Relaxed structures from a DFT study of the aqueous equilibrium [Cu(C4H4O6)(H2O)3] ⇌ [Cu(C4H3O6)(H2O)3]⁻ + H⁺; ligand, in any protonation state: L-tartrate

They can include metastable forms and fragments. Learned potentials proposed many of the starting structures.

A dissolved species (4 C, 1 Cu, 12 H and 10 O atoms, doublet), relaxed in B3LYP-D4 in a continuum of water:
27
pbc="F F F"
Cu 1.206 -0.367 -1.338
O -0.718 -0.16 -1.202
C -1.462 -0.834 -0.405
O -1.275 -2.025 -0.095
C -2.596 -0.02 0.238
O -3.064 1.004 -0.612
C -2.104 0.588 1.587
O -1.949 -0.409 2.569
C -0.788 1.373 1.394
O -0.762 2.263 0.5
O 0.181 1.024 2.118
H -3.438 -0.691 0.459
H -2.887 1.306 1.89
O 3.066 -0.416 -2.122
O 0.957 -2.349 -1.562
O 1.905 -0.627 0.804
O 1.252 1.65 -1.246
H -2.366 1.689 -0.639
H -1.019 -0.339 2.864
H 3.56 -1.233 -1.935
H 3.643 0.312 -1.832
H 1.675 -2.877 -1.173
H 0.149 -2.504 -0.996
H 2.819 -0.319 0.905
H 1.363 -0.01 1.351
H 0.556 1.962 -0.602
H 2.095 2.007 -0.921

A dissolved species (4 C, 1 Cu, 14 H and 11 O atoms, doublet), relaxed in B3LYP-D4 in a continuum of water:
30
pbc="F F F"
Cu 0.661 -1.538 0.64
O -0.392 0.093 0.877
C -1.453 0.358 0.207
O -2.245 -0.481 -0.255
C -1.663 1.848 -0.048
O -3.019 2.09 -0.354
C -0.769 2.345 -1.226
O -1.155 3.676 -1.535
C 0.737 2.301 -0.891
O 1.199 3.292 -0.286
O 1.405 1.285 -1.253
H -1.362 2.397 0.861
H -0.976 1.728 -2.112
O 2.651 -0.234 0.678
O 0.742 -1.229 -1.389
O 0.705 -1.775 2.682
O -1.221 -2.905 0.386
O 1.861 -3.175 0.51
H -3.078 3.007 -0.673
H -0.627 4.258 -0.957
H 2.751 0.218 1.529
H 2.38 0.469 0.043
H -0.108 -1.426 -1.813
H 0.888 -0.239 -1.494
H 0.686 -2.707 2.956
H -0.063 -1.361 3.11
H -1.765 -2.131 0.093
H -1.161 -3.485 -0.389
H 2.78 -2.915 0.326
H 1.611 -3.765 -0.222

A dissolved species (4 C, 1 Cu, 10 H and 9 O atoms, doublet), relaxed in B3LYP-D4 in a continuum of water:
24
pbc="F F F"
Cu -0.835 0.365 -0.602
O -0.189 1.406 0.945
C 1.006 1.189 1.366
O 1.475 1.677 2.402
C 1.871 0.231 0.522
O 1.527 0.295 -0.858
C 1.705 -1.238 0.962
O 2.461 -1.462 2.13
C 0.256 -1.735 1.166
O 0.072 -2.549 2.085
O -0.66 -1.352 0.36
H 2.927 0.498 0.669
H 2.098 -1.843 0.121
O -1.106 2.092 -1.672
O -3.055 0.543 0.102
O -1.314 -0.648 -2.31
H 1.83 1.141 -1.224
H 1.956 -2.115 2.652
H -0.661 2.089 -2.536
H -0.741 2.857 -1.197
H -3.408 -0.326 0.351
H -3.663 0.867 -0.581
H -1.393 -1.603 -2.149
H -2.161 -0.38 -2.704

A dissolved species (4 C, 1 Cu, 8 H and 8 O atoms, doublet), relaxed in B3LYP-D4 in a continuum of water:
21
pbc="F F F"
Cu -1.095 -0.277 0.927
O 0.59 0.267 1.778
C 1.503 0.754 1.012
O 2.651 1.02 1.385
C 1.114 0.963 -0.46
O -0.268 1.308 -0.493
C 1.384 -0.302 -1.311
O 2.756 -0.369 -1.621
C 0.907 -1.643 -0.712
O -0.216 -1.693 -0.095
O 1.621 -2.635 -0.919
H 1.727 1.776 -0.875
H 0.786 -0.176 -2.237
O -2.866 -0.966 0.255
O -2.111 0.827 2.27
H -3.577 -0.308 0.172
H -1.583 1.565 2.622
H -0.571 1.382 -1.413
H 2.985 -1.318 -1.624
H -2.942 1.222 1.953
H -2.798 -1.397 -0.615

A dissolved species (4 C, 1 Cu, 10 H and 9 O atoms, doublet), relaxed in B3LYP-D4 in a continuum of water:
24
pbc="F F F"
Cu -0.153 0.427 -1.005
O 1.636 -0.118 -0.366
C 1.706 -0.95 0.611
O 2.759 -1.26 1.185
C 0.377 -1.546 1.102
O -0.479 -1.679 -0.025
C -0.278 -0.665 2.194
O 0.36 -0.902 3.428
C -0.336 0.852 1.909
O -0.61 1.26 0.729
O -0.173 1.607 2.881
H 0.581 -2.528 1.555
H -1.339 -0.985 2.245
O 0.658 2.457 -1.84
O -2.014 0.909 -1.692
O 0.179 -0.458 -2.829
H -1.358 -1.978 0.259
H 0.37 -0.042 3.891
H 1.604 2.398 -2.051
H 0.24 2.728 -2.673
H -2.426 0.206 -2.222
H -2.638 1.092 -0.97
H 0.97 -1.022 -2.789
H 0.365 0.193 -3.528

A dissolved species (4 C, 1 Cu, 10 H and 9 O atoms, doublet), relaxed in B3LYP-D4 in a continuum of water:
24
pbc="F F F"
Cu -0.535 -1.252 -0.845
O -1.562 0.336 -1.304
C -0.943 1.462 -1.191
O -1.47 2.563 -1.373
C 0.534 1.387 -0.783
O 0.968 0.023 -0.843
C 0.761 1.983 0.621
O -0.148 1.451 1.594
C 2.183 1.667 1.16
O 2.617 0.489 0.93
O 2.783 2.545 1.805
H 1.12 1.982 -1.501
H 0.638 3.072 0.556
O 0.705 -2.845 -0.804
O -2.067 -2.459 -1.353
O -0.815 -1.204 1.402
H 1.543 -2.662 -0.346
H -2.142 -3.276 -0.83
H -0.606 -0.257 1.586
H -1.743 -1.315 1.661
H -0.94 2.009 1.634
H 0.337 -3.634 -0.37
H 1.712 -0.043 -0.12
H -2.932 -2.021 -1.286

A dissolved species with 12 outer waters (4 C, 1 Cu, 34 H and 21 O atoms, doublet), relaxed in B3LYP-D4 in a continuum of water:
60
pbc="F F F"
Cu 0.324 -0.584 -1.054
O 0.845 0.463 0.574
C 2.063 0.561 0.938
O 2.425 1.202 1.947
C 3.094 -0.188 0.084
O 2.745 -0.108 -1.285
C 3.193 -1.676 0.481
O 3.957 -1.784 1.662
C 1.87 -2.454 0.631
O 1.838 -3.344 1.508
O 0.904 -2.236 -0.165
H 4.086 0.254 0.266
H 3.71 -2.169 -0.366
O 0.009 0.993 -2.257
O -1.833 -0.386 -0.112
O -0.356 -1.765 -2.556
H 2.749 0.857 -1.519
H 3.608 -2.558 2.141
H -0.804 0.862 -2.801
H -0.064 1.868 -1.793
H -2.062 -1.112 0.519
H -2.625 -0.24 -0.673
H -0.768 -2.589 -2.173
H -1.07 -1.297 -3.048
O -0.324 -0.664 2.937
H 0.009 -0.338 2.076
H -0.473 0.157 3.436
O 0.11 2.242 3.133
H 0.29 3.091 3.562
H 0.97 1.946 2.748
O -1.66 2.163 0.993
H -1.096 2.206 1.8
H -1.653 1.22 0.699
O -3.972 0.466 -1.671
H -4.033 1.367 -1.259
H -4.862 0.085 -1.633
O 2.747 2.61 -1.472
H 3.299 2.85 -0.693
H 1.84 2.882 -1.223
O -0.67 -4.47 1.113
H 0.248 -4.152 1.302
H -0.756 -5.332 1.547
O -3.861 2.911 -0.472
H -4.637 3.147 0.059
H -3.139 2.753 0.179
O 4.223 3.09 0.862
H 3.685 2.47 1.4
H 4.069 3.962 1.256
O -2.14 0.054 -3.606
H -2.916 0.216 -3.013
H -2.425 0.263 -4.507
O -2.26 -2.276 1.834
H -1.637 -1.739 2.377
H -1.753 -3.088 1.611
O -1.501 -3.959 -1.491
H -1.174 -4.191 -0.589
H -1.366 -4.757 -2.023
O 0.007 3.261 -0.845
H -0.409 4.043 -1.237
H -0.617 2.94 -0.139

A dissolved species with 12 outer waters (4 C, 1 Cu, 36 H and 22 O atoms, doublet), relaxed in B3LYP-D4 in a continuum of water:
63
pbc="F F F"
Cu 0.745 0.063 -1.842
O -1.006 0.872 -1.377
C -2.04 0.29 -0.919
O -2.268 -0.94 -0.981
C -3.061 1.197 -0.207
O -3.384 2.343 -0.972
C -2.52 1.602 1.192
O -2.213 0.451 1.946
C -1.291 2.518 1.068
O -1.449 3.599 0.441
O -0.22 2.112 1.593
H -3.981 0.614 -0.063
H -3.316 2.182 1.689
O 2.494 -0.614 -2.549
O -0.004 -1.775 -2.006
O 1.269 0.08 0.394
O 1.397 1.89 -2.343
H -2.743 3.051 -0.732
H -1.261 0.508 2.163
H 2.793 -1.529 -2.28
H 3.228 0.01 -2.333
H 0.449 -2.474 -1.458
H -0.924 -1.674 -1.634
H 2.189 0.394 0.562
H 0.703 0.772 0.801
H 0.989 2.706 -1.93
H 2.372 1.965 -2.214
O 4.043 1.482 -1.826
H 4.873 1.861 -2.15
H 4.079 1.491 -0.836
O 1.115 -3.727 -0.498
H 1.066 -3.265 0.373
H 0.367 -4.372 -0.472
O -2.955 -1.812 3.431
H -2.068 -1.881 3.856
H -2.926 -0.934 2.999
O 3.305 -3.08 -1.946
H 4.086 -3.088 -1.373
H 2.57 -3.442 -1.393
O -2.071 -2.858 1.017
H -2.281 -2.15 0.371
H -2.506 -2.593 1.862
O 2.147 3.466 1.543
H 1.248 3.047 1.567
H 2.283 3.828 2.431
O 0.468 4.172 -1.366
H -0.218 4.021 -0.666
H 0.009 4.648 -2.074
O -1.19 -5.188 -0.143
H -1.717 -5.371 -0.936
H -1.624 -4.409 0.281
O 0.528 -2.216 1.728
H 0.785 -1.367 1.294
H -0.406 -2.384 1.45
O -0.315 -1.97 4.348
H -0.025 -1.13 4.733
H 0.098 -1.999 3.45
O 3.672 1.362 0.833
H 4.318 1.114 1.51
H 3.205 2.174 1.171
O -3.331 1.979 -3.739
H -3.379 2.125 -2.768
H -4.197 2.255 -4.072

A dissolved species with 12 outer waters (4 C, 1 Cu, 38 H and 23 O atoms, doublet), relaxed in B3LYP-D4 in a continuum of water:
66
pbc="F F F"
Cu 0.677 -0.587 -0.772
O -1.246 -0.338 -0.535
C -2.077 -1.046 0.115
O -1.96 -2.27 0.341
C -3.289 -0.258 0.649
O -3.81 0.603 -0.352
C -2.918 0.586 1.897
O -2.584 -0.234 2.997
C -1.783 1.592 1.612
O -1.898 2.331 0.595
O -0.819 1.591 2.422
H -4.079 -0.966 0.93
H -3.818 1.183 2.131
O 2.632 -0.797 -1.045
O 0.527 -2.619 -0.649
O 0.894 -0.451 1.601
O 0.657 1.487 -0.88
H -3.217 1.387 -0.385
H -1.717 0.09 3.315
H 3.268 -0.171 -0.612
H 2.878 -0.887 -2.002
H 1.169 -2.965 0.024
H -0.376 -2.736 -0.258
H 1.825 -0.47 1.921
H 0.468 0.352 1.96
H -0.144 1.795 -0.407
H 1.422 1.985 -0.476
O 0.293 -0.771 -3.161
H 0.044 0.14 -3.434
H -0.52 -1.327 -3.261
O 0.309 -2.678 3.142
H -0.643 -2.921 3.096
H 0.373 -1.833 2.638
O 2.888 -1.248 -3.685
H 3.239 -0.534 -4.238
H 1.905 -1.118 -3.682
O 4.308 0.77 0.335
H 3.797 1.618 0.389
H 5.179 0.993 -0.026
O 3.49 -1.038 2.297
H 3.288 -1.902 1.883
H 3.924 -0.495 1.606
O -4.023 -0.531 -2.862
H -3.957 0.201 -3.493
H -3.949 -0.106 -1.974
O 2.617 2.864 0.312
H 2.887 3.664 -0.165
H 2.087 3.181 1.102
O -1.961 -2.289 -3.263
H -2.141 -2.731 -4.107
H -2.72 -1.665 -3.132
O -0.177 1.944 -3.493
H 0.202 1.961 -2.586
H 0.478 2.392 -4.05
O 0.993 3.661 2.27
H 0.388 2.885 2.367
H 0.46 4.269 1.709
O -2.501 -3.054 2.92
H -2.426 -2.986 1.942
H -2.651 -2.115 3.153
O 2.21 -3.431 1.338
H 2.524 -4.347 1.352
H 1.53 -3.363 2.055
O -0.805 4.846 0.488
H -0.42 4.965 -0.393
H -1.199 3.939 0.475

A dissolved species (4 C, 1 Cu, 7 H and 8 O atoms, charge -1, doublet), relaxed in B3LYP-D4 in a continuum of water:
20
pbc="F F F"
Cu 0.404 1.391 -0.256
O 0.253 1.493 1.728
C 0.47 0.312 2.209
O 0.28 0.002 3.394
C 0.964 -0.712 1.165
O 1.595 -0.033 0.119
C -0.262 -1.504 0.628
O -1.293 -0.585 0.271
C 0.187 -2.31 -0.61
O 0.906 -3.314 -0.421
O -0.204 -1.87 -1.736
H 1.648 -1.428 1.653
H -0.63 -2.197 1.403
O -0.529 3.134 -0.605
O 0.273 0.795 -2.2
H -0.473 1.171 -2.695
H -1.068 3.462 0.135
H -1.112 3.148 -1.384
H -1.505 -0.77 -0.663
H 0.096 -0.184 -2.133

A dissolved species (4 C, 1 Cu, 9 H and 9 O atoms, charge -1, doublet), relaxed in B3LYP-D4 in a continuum of water:
23
pbc="F F F"
Cu 0.318 1.546 -0.985
O -0.698 0.091 -1.868
C -1.342 -0.703 -1.102
O -1.931 -1.728 -1.492
C -1.416 -0.329 0.389
O -0.471 0.7 0.7
C -1.211 -1.547 1.33
O -2.172 -2.542 1.084
C 0.254 -2.045 1.267
O 0.508 -3.24 1.05
O 1.123 -1.122 1.467
H -2.429 0.068 0.563
H -1.363 -1.183 2.359
O 0.769 2.518 -2.539
O 2.26 0.176 -0.721
O 1.028 3.078 0.192
H 3.031 0.69 -0.437
H 0.503 2.006 -3.316
H 1.706 3.605 -0.262
H -2.247 -2.628 0.109
H 2.045 -0.402 0.044
H 0.297 0.207 1.145
H 1.438 2.784 1.023

A dissolved species (4 C, 1 Cu, 7 H and 8 O atoms, charge -1, doublet), relaxed in B3LYP-D4 in a continuum of water:
20
pbc="F F F"
Cu -1.179 0.893 0.729
O 0.445 1.746 -0.041
C 1.197 1.051 -0.812
O 2.304 1.42 -1.233
C 0.683 -0.349 -1.184
O -0.736 -0.285 -1.244
C 1.15 -1.416 -0.16
O 2.478 -1.79 -0.448
C 1.022 -1.023 1.328
O -0.036 -0.433 1.728
O 1.96 -1.36 2.074
H 1.101 -0.633 -2.162
H 0.471 -2.282 -0.294
O -2.783 0.287 1.523
O -2.222 2.543 0.035
H -1.102 -1.174 -1.382
H 2.913 -1.894 0.421
H -2.59 -0.514 2.031
H -3.17 2.359 -0.079
H -1.907 2.854 -0.83

A dissolved species (4 C, 1 Cu, 11 H and 10 O atoms, charge -1, doublet), relaxed in B3LYP-D4 in a continuum of water:
26
pbc="F F F"
Cu -0.427 2.069 0.051
O -0.651 0.222 0.741
C 0.34 -0.485 1.114
O 1.364 -0.059 1.689
C 0.266 -1.979 0.778
O 1.466 -2.628 1.153
C -0.026 -2.137 -0.722
O 0.833 -1.296 -1.485
C 0.121 -3.603 -1.191
O -0.574 -4.469 -0.608
O 0.926 -3.793 -2.143
H -0.586 -2.408 1.335
H -1.074 -1.842 -0.892
O -0.298 1.153 -1.853
O -2.596 2.355 0.516
O -0.203 3.758 -0.755
O 0.699 2.533 1.77
H -0.09 4.428 -0.065
H 0.212 1.694 -2.476
H -2.831 3.29 0.62
H 1.141 1.654 1.914
H 2.035 -1.941 1.548
H 1.245 -1.894 -2.146
H -2.854 1.936 1.353
H 1.405 3.168 1.571
H 0.156 0.271 -1.815

A dissolved species (4 C, 1 Cu, 9 H and 9 O atoms, charge -1, doublet), relaxed in B3LYP-D4 in a continuum of water:
23
pbc="F F F"
Cu -1.032 0.56 -0.155
O 0.123 2.176 0.161
C 1.352 1.89 -0.109
O 2.307 2.647 0.125
C 1.564 0.491 -0.724
O 0.38 0.048 -1.315
C 2.04 -0.471 0.404
O 1.254 -0.3 1.579
C 1.916 -1.917 -0.115
O 2.753 -2.315 -0.954
O 0.943 -2.593 0.345
H 2.377 0.555 -1.47
H 3.095 -0.258 0.64
O -2.444 1.197 1.171
O -2.539 0.976 -1.819
O -1.538 -1.45 0.138
H -2.014 -1.626 0.965
H -3.418 0.602 -1.645
H -2.881 0.486 1.669
H 0.762 -1.134 1.69
H -0.666 -1.922 0.223
H -2.082 1.798 1.844
H -2.254 0.559 -2.647

A dissolved species (4 C, 1 Cu, 11 H and 10 O atoms, charge -1, doublet), relaxed in B3LYP-D4 in a continuum of water:
26
pbc="F F F"
Cu -0.791 -0.113 0.999
O -0.016 -1.897 0.637
C 1.102 -1.831 0.002
O 1.74 -2.831 -0.367
C 1.634 -0.41 -0.28
O 0.838 0.575 0.3
C 1.797 -0.209 -1.8
O 0.547 -0.327 -2.477
C 2.415 1.172 -2.116
O 1.725 1.921 -2.863
O 3.541 1.436 -1.629
H 2.661 -0.396 0.137
H 2.492 -0.978 -2.179
O -1.512 1.808 1.334
O -1.928 -0.268 -1.231
O -2.585 -0.905 1.638
O -0.164 -0.163 3.361
H -0.416 -1.011 3.758
H -3.187 -0.953 0.876
H -2.391 1.966 0.952
H -1.052 -0.297 -1.684
H 0.479 0.519 -2.974
H -3.046 -0.358 2.296
H -0.927 2.455 0.907
H -2.296 0.597 -1.465
H -0.66 0.497 3.869

A dissolved species (4 C, 1 Cu, 9 H and 9 O atoms, charge -1, doublet), relaxed in B3LYP-D4 in a continuum of water:
23
pbc="F F F"
Cu 1.484 0.141 1.082
O 0.399 -1.46 1.382
C -0.371 -1.864 0.439
O -1.167 -2.806 0.542
C -0.283 -1.124 -0.908
O 0.739 -0.115 -0.85
C -1.621 -0.492 -1.295
O -2.057 0.438 -0.312
C -1.543 0.213 -2.674
O -1.139 -0.46 -3.65
O -1.917 1.417 -2.683
H -0.02 -1.868 -1.672
H -2.355 -1.312 -1.387
O 2.394 -0.167 2.926
O -0.342 1.421 1.625
O 2.738 1.483 0.683
H 1.42 -0.283 -1.52
H -2.253 1.246 -0.837
H 1.776 -0.45 3.62
H 2.814 0.641 3.264
H -0.17 2.35 1.406
H -0.997 1.116 0.953
H 2.473 1.934 -0.132

A dissolved species (4 C, 1 Cu, 11 H and 10 O atoms, charge -1, doublet), relaxed in B3LYP-D4 in a continuum of water:
26
pbc="F F F"
Cu 1.627 -0.299 1.446
O -0.27 -0.117 0.977
C -1.023 -0.909 0.318
O -0.821 -2.126 0.148
C -2.254 -0.206 -0.261
O -3.22 -1.169 -0.64
C -1.914 0.753 -1.437
O -2.86 1.811 -1.375
C -0.446 1.237 -1.419
O -0.152 2.308 -0.826
O 0.369 0.474 -2.009
H -2.643 0.429 0.553
H -2.045 0.177 -2.367
O 2.383 -0.679 -0.712
O 3.284 -0.218 2.347
O 1.385 -2.363 1.665
O 1.64 1.778 1.181
H -4.05 -0.712 -0.84
H -2.831 2.307 -2.207
H 3.211 -0.189 -0.823
H 1.712 -0.185 -1.254
H 3.627 -1.116 2.46
H 0.554 -2.499 1.13
H 1.16 -2.616 2.575
H 2.524 2.105 0.956
H 1.053 2.023 0.416

A dissolved species (4 C, 1 Cu, 9 H and 9 O atoms, charge -1, doublet), relaxed in B3LYP-D4 in a continuum of water:
23
pbc="F F F"
Cu -0.833 -0.456 0.719
O 0.206 3.334 1.104
C -0.149 2.187 0.79
O -0.625 1.327 1.624
C -0.012 1.669 -0.657
O -0.877 0.593 -0.86
C 1.474 1.271 -0.894
O 1.983 0.527 0.208
C 1.545 0.43 -2.184
O 1.715 -0.819 -2.025
O 1.411 1.019 -3.278
H -0.246 2.498 -1.35
H 2.078 2.185 -1.021
O -0.731 -1.46 2.49
O -0.055 -2.081 -0.353
O -3.019 -1.098 0.591
H 0.605 -1.681 -0.981
H -3.357 -0.948 -0.307
H -0.387 -2.367 2.429
H 2.152 -0.37 -0.136
H -0.168 -1.013 3.144
H 0.45 -2.702 0.196
H -3.16 -2.044 0.752

A dissolved species (4 C, 1 Cu, 7 H and 8 O atoms, charge -1, doublet), relaxed in B3LYP-D4 in a continuum of water:
20
pbc="F F F"
Cu -0.919 -0.835 -0.798
O 2.218 0.815 -2.441
C 1.357 0.181 -1.815
O 0.184 -0.1 -2.284
C 1.594 -0.317 -0.374
O 0.754 -1.405 -0.119
C 1.282 0.846 0.611
O 0.025 1.426 0.268
C 1.23 0.267 2.041
O 0.074 0.151 2.556
O 2.311 -0.057 2.578
H 2.657 -0.591 -0.255
H 2.075 1.61 0.553
O -2.675 -0.568 -1.73
O -1.788 -1.156 1.015
H -0.522 1.378 1.074
H -2.631 0.033 -2.493
H -3.401 -0.238 -1.173
H -2.656 -0.736 1.131
H -1.172 -0.703 1.655

A dissolved species (4 C, 1 Cu, 9 H and 9 O atoms, charge -1, doublet), relaxed in B3LYP-D4 in a continuum of water:
23
pbc="F F F"
Cu -0.925 0.177 -1.317
O -2.127 0.335 0.228
C -1.523 0.781 1.277
O -2.068 0.885 2.386
C -0.052 1.197 1.076
O 0.332 1.128 -0.263
C 0.859 0.358 1.994
O 0.778 -1.033 1.686
C 2.333 0.812 1.885
O 3.155 -0.084 1.543
O 2.601 2.007 2.155
H 0.014 2.236 1.456
H 0.539 0.521 3.038
O 0.254 0.358 -2.989
O -2.431 -0.498 -2.518
O -0.255 -1.988 -0.685
H 1.718 -1.286 1.547
H 0.312 -0.437 -3.544
H 1.17 0.572 -2.745
H -3.152 -0.903 -2.007
H -2.169 -1.17 -3.17
H 0.507 -2.281 -1.208
H 0.128 -1.688 0.175

A dissolved species (4 C, 1 Cu, 11 H and 10 O atoms, charge -1, doublet), relaxed in B3LYP-D4 in a continuum of water:
26
pbc="F F F"
Cu -0.713 -0.275 1.028
O 0.315 -1.9 0.563
C 1.386 -1.635 -0.1
O 2.158 -2.506 -0.532
C 1.68 -0.138 -0.332
O 0.767 0.686 0.32
C 1.748 0.149 -1.846
O 0.508 -0.143 -2.488
C 2.12 1.624 -2.116
O 3.209 2.048 -1.659
O 1.285 2.282 -2.799
H 2.709 0.019 0.05
H 2.543 -0.48 -2.283
O -1.729 1.491 1.436
O -1.904 -0.552 -1.189
O -2.352 -1.363 1.644
O -0.047 -0.312 3.365
H -0.597 0.291 3.888
H -2.933 -1.475 0.873
H -2.617 1.518 1.043
H -1.047 -0.418 -1.658
H 0.283 0.702 -2.938
H -2.897 -0.918 2.314
H -1.254 2.242 1.041
H -2.415 0.249 -1.379
H -0.209 -1.185 3.756

A dissolved species (4 C, 1 Cu, 7 H and 8 O atoms, charge -1, doublet), relaxed in B3LYP-D4 in a continuum of water:
20
pbc="F F F"
Cu -1 -1.265 0.026
O -1.693 0.492 -0.677
C -0.832 1.382 -1.007
O -1.114 2.551 -1.315
C 0.651 0.958 -0.976
O 0.811 -0.431 -1.246
C 1.29 1.224 0.404
O 1.606 2.593 0.521
C 0.466 0.763 1.626
O -0.149 -0.354 1.571
O 0.498 1.496 2.629
H 1.202 1.559 -1.713
H 2.212 0.611 0.426
O -2.047 -2.311 -1.152
O -0.31 -3.024 0.867
H 0.605 -0.602 -2.179
H 1.42 2.827 1.452
H -2.487 -1.716 -1.776
H -0.23 -2.979 1.835
H -0.9 -3.773 0.683

A dissolved species (4 C, 1 Cu, 7 H and 8 O atoms, charge -1, doublet), relaxed in B3LYP-D4 in a continuum of water:
20
pbc="F F F"
Cu -0.452 0.175 -1.197
O 1.904 1.806 1.759
C 1.27 1.244 0.836
O 0.466 1.827 0.04
C 1.433 -0.287 0.635
O 1.167 -0.664 -0.68
C 0.517 -1.081 1.609
O 0.973 -0.992 2.945
C -0.973 -0.699 1.533
O -1.498 -0.504 0.383
O -1.604 -0.638 2.604
H 2.472 -0.552 0.906
H 0.569 -2.13 1.26
O -2.167 1.075 -1.827
O 0.275 0.453 -3.124
H 0.171 -0.889 3.491
H -2.945 0.77 -1.331
H -2.393 0.969 -2.766
H 1.116 -0.021 -3.235
H -0.299 0.139 -3.842

A dissolved species with 12 outer waters (4 C, 1 Cu, 33 H and 21 O atoms, charge -1, doublet), relaxed in B3LYP-D4 in a continuum of water:
59
pbc="F F F"
Cu -0.647 0.944 0.113
O 0.846 2.09 0.712
C 2.001 1.625 0.417
O 3.062 2.14 0.819
C 1.992 0.347 -0.437
O 0.715 0.153 -0.984
C 2.476 -0.837 0.447
O 2.031 -0.724 1.795
C 1.957 -2.151 -0.162
O 2.446 -2.546 -1.243
O 1.039 -2.734 0.492
H 2.735 0.47 -1.244
H 3.577 -0.848 0.437
O -1.91 1.852 1.395
O -2.12 0.828 -1.383
O -1.161 -1.07 1.07
H -1.26 -0.881 2.029
H -3.014 0.532 -1.059
H -1.922 1.296 2.214
H 1.459 -1.499 1.954
H -0.38 -1.658 0.967
H -1.509 2.712 1.701
H -1.845 0.14 -2.025
O -1.433 0.191 3.492
H -0.516 0.505 3.725
H -1.895 0.028 4.327
O -4.453 -0.295 -0.656
H -4.699 -0.178 0.274
H -3.987 -1.165 -0.69
O 1.13 0.952 3.85
H 1.514 0.451 3.099
H 1.357 1.888 3.656
O 0.76 1.916 -3.103
H -0.048 2.457 -2.998
H 0.71 1.267 -2.358
O 1.914 3.529 3.01
H 2.419 3.183 2.236
H 2.534 4.074 3.518
O -0.758 4.13 2.317
H 0.177 3.961 2.576
H -1.183 4.479 3.116
O -0.821 -1.318 -2.631
H -0.086 -0.973 -2.067
H -0.512 -2.176 -3.005
O -1.704 3.291 -2.575
H -2.266 3.402 -3.357
H -1.999 2.446 -2.167
O -0.006 -3.86 -3.392
H -0.217 -4.194 -2.482
H -0.63 -4.314 -3.978
O -0.628 -4.482 -0.79
H -1.449 -3.949 -0.75
H 0.035 -3.909 -0.327
O -2.67 -2.424 -0.792
H -2.111 -2.054 -1.515
H -2.254 -2.024 0.005
O 4.493 -1.284 -2.541
H 4.957 -2.002 -2.995
H 3.756 -1.73 -2.054

A dissolved species with 12 outer waters (4 C, 1 Cu, 33 H and 21 O atoms, charge -1, doublet), relaxed in B3LYP-D4 in a continuum of water:
59
pbc="F F F"
Cu -1.134 0.225 0.593
O -0.207 1.972 1.036
C 1.04 1.945 0.72
O 1.839 2.86 0.977
C 1.484 0.665 -0.006
O 0.365 0.048 -0.585
C 2.211 -0.253 1.014
O 1.496 -0.34 2.24
C 2.352 -1.654 0.396
O 3.188 -1.812 -0.527
O 1.583 -2.544 0.858
H 2.217 0.938 -0.783
H 3.213 0.161 1.207
O -2.607 0.533 1.947
O -2.696 0.192 -0.956
O -1.151 -1.858 1.02
H -1.347 -1.948 1.98
H -3.538 -0.078 -0.559
H -2.546 -0.179 2.63
H 1.181 -1.261 2.307
H -0.222 -2.164 0.915
H -2.425 1.367 2.444
H -2.533 -0.452 -1.691
O -1.525 2.692 3.224
H -0.939 2.729 2.429
H -1.811 3.598 3.411
O -1.988 0.905 -4.468
H -2.161 0.027 -4.054
H -2.835 1.372 -4.424
O 0.265 5.206 0.448
H 0.848 4.473 0.733
H -0.386 4.769 -0.146
O -0.061 0.563 4.387
H 0.556 0.431 3.638
H -0.57 1.365 4.143
O -2.121 -1.441 -3.041
H -2.557 -2.292 -3.196
H -1.139 -1.621 -2.962
O -1.8 -1.406 3.67
H -2.242 -1.856 4.405
H -1.158 -0.761 4.068
O -1.578 3.932 -1.254
H -1.104 3.181 -1.7
H -2.233 3.502 -0.684
O -0.248 1.926 -2.516
H -0.856 1.554 -3.194
H -0.087 1.198 -1.867
O 0.498 -1.504 -2.765
H 0.546 -0.992 -1.915
H 1.078 -2.291 -2.654
O 2.303 -3.614 -2.401
H 1.818 -4.245 -1.825
H 2.751 -3.028 -1.744
O 4.839 0.165 -1.473
H 5.57 -0.324 -1.878
H 4.238 -0.535 -1.116
O 1.028 -4.96 -0.281
H 0.061 -4.982 -0.338
H 1.237 -4.1 0.163

A dissolved species with 12 outer waters (4 C, 1 Cu, 31 H and 20 O atoms, charge -1, doublet), relaxed in B3LYP-D4 in a continuum of water:
56
pbc="F F F"
Cu -1.316 -0.379 0.256
O 0.037 0.848 -0.562
C 0.863 0.357 -1.405
O 1.735 1.02 -1.998
C 0.767 -1.156 -1.63
O -0.601 -1.506 -1.564
C 1.604 -1.91 -0.558
O 2.973 -1.843 -0.904
C 1.407 -1.411 0.886
O 0.219 -1.262 1.32
O 2.439 -1.205 1.556
H 1.198 -1.405 -2.611
H 1.259 -2.96 -0.575
O -2.65 -1.523 1.024
O -2.695 1.043 -0.168
H -0.726 -2.499 -1.588
H 3.444 -1.619 -0.076
H -2.84 -1.166 1.916
H -3.55 0.597 -0.375
H -2.459 1.634 -0.937
O 3.073 1.543 1.994
H 3.333 1.872 1.1
H 2.901 0.587 1.875
O -1.881 -4.018 1.055
H -2.661 -4.555 1.256
H -2.197 -3.056 1.089
O 1.461 4.62 0.055
H 1.426 5.51 0.435
H 1.063 4.01 0.726
O 0.504 3.572 -2.346
H 0.772 4.055 -1.533
H 0.999 2.727 -2.284
O -1.022 -4.121 -1.49
H -1.756 -4.388 -2.064
H -1.381 -4.171 -0.562
O -2.073 2.661 -2.216
H -1.15 3.028 -2.233
H -2.656 3.432 -2.276
O -3.014 -0.175 3.542
H -2.082 0.157 3.504
H -3.561 0.597 3.333
O -4.726 -0.776 -0.415
H -5.494 -0.64 0.16
H -4.015 -1.175 0.178
O 0.547 2.553 1.599
H 0.328 2.037 0.793
H 1.453 2.224 1.831
O 3.473 2.678 -0.513
H 2.886 2.108 -1.054
H 2.925 3.471 -0.337
O -0.371 0.518 3.373
H -0.058 -0.198 2.776
H -0.175 1.331 2.86
O 3.782 -4.218 -2.104
H 4.685 -4.089 -2.431
H 3.549 -3.361 -1.679
